Relaxed surfaces of InAlO3 (P63/mmc)

Miller indices refer to the conventional cell with roughly a = 3.3 Å, c = 12.0 Å. A slab's termination, or an adsorbate's site, needn't be the most stable one. Unless it was free, the lattice is the bulk crystal's, which may come from another functional.

A (10-10) slab (6 Al, 6 In and 18 O atoms), relaxed in r2SCAN with the first 10 atoms held:
30
Lattice="3.2513 0 0 0 11.8711 0 0 0 21.8485" pbc="T T F"
O 1.626 7.024 9.986
Al 1.626 8.903 9.986
O 1.626 10.782 9.986
In 0 0 10.924
O 0 2.968 10.924
In 0 5.936 10.924
O 0 8.903 10.924
O 1.626 1.089 11.863
Al 1.626 2.968 11.863
O 1.626 4.847 11.863
O 0 7.152 7.035
O 0 10.655 7.035
Al 0 8.903 7.397
In 1.626 6.069 8.032
In 1.626 11.738 8.032
O 1.626 8.903 8.191
O 1.626 2.968 8.352
O 0 0.946 8.903
O 0 4.99 8.903
Al 0 2.968 9.002
Al 0 8.903 12.846
O 0 6.881 12.945
O 0 10.925 12.945
O 1.626 8.903 13.496
O 1.626 2.968 13.657
In 1.626 0.133 13.817
In 1.626 5.802 13.817
Al 0 2.968 14.451
O 0 1.216 14.814
O 0 4.719 14.814

A (10-10) slab (6 Al, 6 In and 18 O atoms), relaxed in r2SCAN with the first 17 atoms held:
30
Lattice="3.2513 0 0 0 11.8711 0 0 0 21.8485" pbc="T T F"
O 0 7.152 5.785
O 0 10.655 5.785
Al 0 8.903 6.147
In 1.626 6.069 6.782
In 1.626 11.738 6.782
O 1.626 8.903 6.941
O 1.626 2.968 7.102
O 0 0.946 7.653
O 0 4.99 7.653
Al 0 2.968 7.752
O 1.626 7.024 8.736
Al 1.626 8.903 8.736
O 1.626 10.782 8.736
In 0 0 9.674
O 0 2.968 9.674
In 0 5.936 9.674
O 0 8.903 9.674
Al 1.626 2.968 10.437
O 1.626 1.1 10.537
O 1.626 4.835 10.537
Al 0 8.903 11.585
O 0 6.868 11.682
O 0 10.939 11.682
O 1.626 8.903 12.225
O 1.626 2.968 12.276
In 1.626 0.167 12.528
In 1.626 5.768 12.528
Al 0 2.968 13.074
O 0 1.237 13.504
O 0 4.698 13.504

A (10-10) slab with OH added as an adsorbate (12 Al, 1 H, 12 In and 37 O atoms, net moment 1 μB), relaxed in r2SCAN with the first 34 atoms held:
62
Lattice="6.5025 0 0 0 11.8711 0 0 0 21.8485" pbc="T T F"
O 0 7.152 5.785
O 3.251 7.152 5.785
O 0 10.655 5.785
O 3.251 10.655 5.785
Al 0 8.903 6.147
Al 3.251 8.903 6.147
In 1.626 6.069 6.782
In 4.877 6.069 6.782
In 1.626 11.738 6.782
In 4.877 11.738 6.782
O 1.626 8.903 6.941
O 4.877 8.903 6.941
O 1.626 2.968 7.102
O 4.877 2.968 7.102
O 0 0.946 7.653
O 3.251 0.946 7.653
O 0 4.99 7.653
O 3.251 4.99 7.653
Al 0 2.968 7.752
Al 3.251 2.968 7.752
O 1.626 7.024 8.736
O 4.877 7.024 8.736
Al 1.626 8.903 8.736
Al 4.877 8.903 8.736
O 1.626 10.782 8.736
O 4.877 10.782 8.736
In 0 0 9.674
In 3.251 0 9.674
O 0 2.968 9.674
O 3.251 2.968 9.674
In 0 5.936 9.674
In 3.251 5.936 9.674
O 0 8.903 9.674
O 3.251 8.903 9.674
O 4.877 1.105 10.537
Al 1.626 2.97 10.45
O 4.877 4.829 10.545
O 1.626 4.892 10.546
O 1.626 1.043 10.551
Al 4.877 2.967 10.566
Al 0.059 8.905 11.535
Al 3.193 8.905 11.536
O 3.314 6.955 11.671
O 6.44 6.956 11.67
O 3.323 10.859 11.669
O 6.431 10.859 11.668
O 1.624 2.968 12.206
O 4.877 8.904 12.21
O 1.625 8.919 12.273
In 1.626 0.079 12.527
In 4.877 0.324 12.538
O 4.879 2.945 12.452
In 4.877 5.632 12.536
In 1.625 5.838 12.535
Al 0.212 2.966 13.352
Al 3.035 2.966 13.353
O 0.041 1.128 13.507
O 3.21 1.129 13.506
O 0.033 4.792 13.473
O 3.218 4.79 13.472
O 1.624 2.959 14.669
H 1.623 2.157 15.196

A (10-10) slab (12 Al, 12 In and 36 O atoms), relaxed in r2SCAN with the first 34 atoms held:
60
Lattice="6.5025 0 0 0 11.8711 0 0 0 21.8485" pbc="T T F"
O 0 7.152 5.785
O 3.251 7.152 5.785
O 0 10.655 5.785
O 3.251 10.655 5.785
Al 0 8.903 6.147
Al 3.251 8.903 6.147
In 1.626 6.069 6.782
In 4.877 6.069 6.782
In 1.626 11.738 6.782
In 4.877 11.738 6.782
O 1.626 8.903 6.941
O 4.877 8.903 6.941
O 1.626 2.968 7.102
O 4.877 2.968 7.102
O 0 0.946 7.653
O 3.251 0.946 7.653
O 0 4.99 7.653
O 3.251 4.99 7.653
Al 0 2.968 7.752
Al 3.251 2.968 7.752
O 1.626 7.024 8.736
O 4.877 7.024 8.736
Al 1.626 8.903 8.736
Al 4.877 8.903 8.736
O 1.626 10.782 8.736
O 4.877 10.782 8.736
In 0 0 9.674
In 3.251 0 9.674
O 0 2.968 9.674
O 3.251 2.968 9.674
In 0 5.936 9.674
In 3.251 5.936 9.674
O 0 8.903 9.674
O 3.251 8.903 9.674
Al 1.626 2.967 10.438
Al 4.877 2.968 10.438
O 1.626 1.099 10.539
O 4.877 1.1 10.537
O 1.626 4.836 10.536
O 4.877 4.837 10.539
Al 0 8.903 11.587
Al 3.252 8.903 11.587
O 0.002 6.868 11.682
O 3.249 6.868 11.682
O 3.254 10.938 11.682
O 6.5 10.938 11.682
O 1.626 8.908 12.23
O 4.877 8.899 12.229
O 1.626 2.97 12.276
O 4.877 2.966 12.276
In 1.626 0.162 12.529
In 4.877 0.169 12.529
In 1.626 5.766 12.529
In 4.877 5.774 12.529
Al 0 2.968 13.073
Al 3.252 2.968 13.073
O 0.001 1.238 13.504
O 3.25 1.238 13.504
O 3.253 4.698 13.504
O 6.501 4.698 13.504

A (10-10) slab (12 Al, 12 In and 36 O atoms), relaxed in HSE06+D4 with the first 34 atoms held:
60
Lattice="6.5025 0 0 0 11.8711 0 0 0 21.8485" pbc="T T F"
O 0 7.152 5.785
O 3.251 7.152 5.785
O 0 10.655 5.785
O 3.251 10.655 5.785
Al 0 8.903 6.147
Al 3.251 8.903 6.147
In 1.626 6.069 6.782
In 4.877 6.069 6.782
In 1.626 11.738 6.782
In 4.877 11.738 6.782
O 1.626 8.903 6.941
O 4.877 8.903 6.941
O 1.626 2.968 7.102
O 4.877 2.968 7.102
O 0 0.946 7.653
O 3.251 0.946 7.653
O 0 4.99 7.653
O 3.251 4.99 7.653
Al 0 2.968 7.752
Al 3.251 2.968 7.752
O 1.626 7.024 8.736
O 4.877 7.024 8.736
Al 1.626 8.903 8.736
Al 4.877 8.903 8.736
O 1.626 10.782 8.736
O 4.877 10.782 8.736
In 0 0 9.674
In 3.251 0 9.674
O 0 2.968 9.674
O 3.251 2.968 9.674
In 0 5.936 9.674
In 3.251 5.936 9.674
O 0 8.903 9.674
O 3.251 8.903 9.674
Al 1.626 2.968 10.419
Al 4.877 2.968 10.419
O 1.626 1.099 10.516
O 4.877 1.099 10.516
O 1.626 4.836 10.516
O 4.877 4.836 10.516
Al 0 8.903 11.57
Al 3.251 8.903 11.57
O 0 6.858 11.666
O 3.251 6.858 11.666
O 0 10.949 11.666
O 3.251 10.949 11.666
O 1.626 2.968 12.247
O 4.877 2.968 12.247
O 1.626 8.903 12.204
O 4.877 8.903 12.204
In 1.626 0.176 12.491
In 4.877 0.176 12.491
In 1.626 5.76 12.491
In 4.877 5.76 12.491
Al 0 2.968 13.033
Al 3.251 2.968 13.033
O 0 1.24 13.455
O 3.251 1.24 13.455
O 0 4.696 13.455
O 3.251 4.696 13.455

A (10-10) slab with OH added as an adsorbate (12 Al, 1 H, 12 In and 37 O atoms, net moment 1 μB), relaxed in HSE06+D4 with the first 34 atoms held:
62
Lattice="6.5025 0 0 0 11.8711 0 0 0 21.8485" pbc="T T F"
O 0 7.152 5.785
O 3.251 7.152 5.785
O 0 10.655 5.785
O 3.251 10.655 5.785
Al 0 8.903 6.147
Al 3.251 8.903 6.147
In 1.626 6.069 6.782
In 4.877 6.069 6.782
In 1.626 11.738 6.782
In 4.877 11.738 6.782
O 1.626 8.903 6.941
O 4.877 8.903 6.941
O 1.626 2.968 7.102
O 4.877 2.968 7.102
O 0 0.946 7.653
O 3.251 0.946 7.653
O 0 4.99 7.653
O 3.251 4.99 7.653
Al 0 2.968 7.752
Al 3.251 2.968 7.752
O 1.626 7.024 8.736
O 4.877 7.024 8.736
Al 1.626 8.903 8.736
Al 4.877 8.903 8.736
O 1.626 10.782 8.736
O 4.877 10.782 8.736
In 0 0 9.674
In 3.251 0 9.674
O 0 2.968 9.674
O 3.251 2.968 9.674
In 0 5.936 9.674
In 3.251 5.936 9.674
O 0 8.903 9.674
O 3.251 8.903 9.674
Al 1.626 2.97 10.425
O 1.626 1.04 10.529
O 4.877 1.103 10.518
Al 4.877 2.967 10.544
O 4.877 4.831 10.525
O 1.626 4.896 10.525
Al 0.071 8.905 11.514
Al 3.181 8.905 11.514
O 3.316 6.958 11.656
O 6.438 6.958 11.656
O 3.324 10.856 11.654
O 6.43 10.856 11.653
O 1.625 2.967 12.171
O 4.877 8.905 12.198
O 1.626 8.919 12.255
O 4.878 2.945 12.42
In 1.625 0.089 12.488
In 4.877 0.335 12.504
In 4.877 5.62 12.502
In 1.625 5.827 12.496
Al 0.213 2.966 13.305
Al 3.035 2.966 13.306
O 0.033 4.787 13.421
O 3.217 4.786 13.42
O 0.042 1.132 13.454
O 3.209 1.133 13.454
O 1.624 2.959 14.622
H 1.624 2.161 15.149

A (10-10) slab with H added as an adsorbate (12 Al, 1 H, 12 In and 36 O atoms), relaxed in r2SCAN with the first 34 atoms held:
61
Lattice="6.5025 0 0 0 11.8711 0 0 0 21.8485" pbc="T T F"
O 0 7.152 5.785
O 3.251 7.152 5.785
O 0 10.655 5.785
O 3.251 10.655 5.785
Al 0 8.903 6.147
Al 3.251 8.903 6.147
In 1.626 6.069 6.782
In 4.877 6.069 6.782
In 1.626 11.738 6.782
In 4.877 11.738 6.782
O 1.626 8.903 6.941
O 4.877 8.903 6.941
O 1.626 2.968 7.102
O 4.877 2.968 7.102
O 0 0.946 7.653
O 3.251 0.946 7.653
O 0 4.99 7.653
O 3.251 4.99 7.653
Al 0 2.968 7.752
Al 3.251 2.968 7.752
O 1.626 7.024 8.736
O 4.877 7.024 8.736
Al 1.626 8.903 8.736
Al 4.877 8.903 8.736
O 1.626 10.782 8.736
O 4.877 10.782 8.736
In 0 0 9.674
In 3.251 0 9.674
O 0 2.968 9.674
O 3.251 2.968 9.674
In 0 5.936 9.674
In 3.251 5.936 9.674
O 0 8.903 9.674
O 3.251 8.903 9.674
Al 1.626 2.97 10.449
Al 4.877 2.98 10.441
O 4.877 1.108 10.532
O 1.626 1.073 10.581
O 4.877 4.842 10.561
O 1.626 4.863 10.565
Al 0.066 8.877 11.541
Al 3.186 8.878 11.541
O 3.288 6.939 11.66
O 6.466 6.939 11.661
O 3.313 10.874 11.713
O 6.441 10.874 11.713
O 1.626 2.995 12.273
O 4.877 2.957 12.294
O 1.626 8.904 12.287
O 4.877 8.856 12.368
In 4.878 0.333 12.542
In 1.626 5.824 12.546
In 1.625 0.105 12.566
In 4.876 5.745 12.55
H 4.875 9.65 12.915
Al 0.021 2.993 13.098
Al 3.23 2.992 13.098
O 0.034 1.263 13.531
O 3.218 1.262 13.529
O 0.008 4.728 13.512
O 3.243 4.726 13.514

A (10-10) slab with H added as an adsorbate (12 Al, 1 H, 12 In and 36 O atoms), relaxed in HSE06+D4 with the first 34 atoms held:
61
Lattice="6.5025 0 0 0 11.8711 0 0 0 21.8485" pbc="T T F"
O 0 7.152 5.785
O 3.251 7.152 5.785
O 0 10.655 5.785
O 3.251 10.655 5.785
Al 0 8.903 6.147
Al 3.251 8.903 6.147
In 1.626 6.069 6.782
In 4.877 6.069 6.782
In 1.626 11.738 6.782
In 4.877 11.738 6.782
O 1.626 8.903 6.941
O 4.877 8.903 6.941
O 1.626 2.968 7.102
O 4.877 2.968 7.102
O 0 0.946 7.653
O 3.251 0.946 7.653
O 0 4.99 7.653
O 3.251 4.99 7.653
Al 0 2.968 7.752
Al 3.251 2.968 7.752
O 1.626 7.024 8.736
O 4.877 7.024 8.736
Al 1.626 8.903 8.736
Al 4.877 8.903 8.736
O 1.626 10.782 8.736
O 4.877 10.782 8.736
In 0 0 9.674
In 3.251 0 9.674
O 0 2.968 9.674
O 3.251 2.968 9.674
In 0 5.936 9.674
In 3.251 5.936 9.674
O 0 8.903 9.674
O 3.251 8.903 9.674
Al 1.626 2.963 10.428
Al 4.877 2.972 10.422
O 4.877 1.105 10.529
O 4.877 4.842 10.52
O 1.626 4.864 10.531
O 1.626 1.076 10.562
Al 0.068 8.89 11.522
Al 3.183 8.891 11.522
O 3.291 6.92 11.645
O 6.462 6.919 11.645
O 3.299 10.868 11.688
O 6.454 10.867 11.688
O 1.626 3.019 12.242
O 4.877 2.997 12.263
O 4.877 8.847 12.338
O 1.626 8.858 12.259
In 1.625 0.12 12.546
In 4.877 0.309 12.531
In 4.876 5.719 12.496
In 1.626 5.812 12.49
H 4.877 9.611 12.921
Al 0.02 3.004 13.054
Al 3.232 3.003 13.054
O 0.029 1.282 13.479
O 3.223 1.281 13.478
O 0.014 4.745 13.46
O 3.238 4.744 13.461
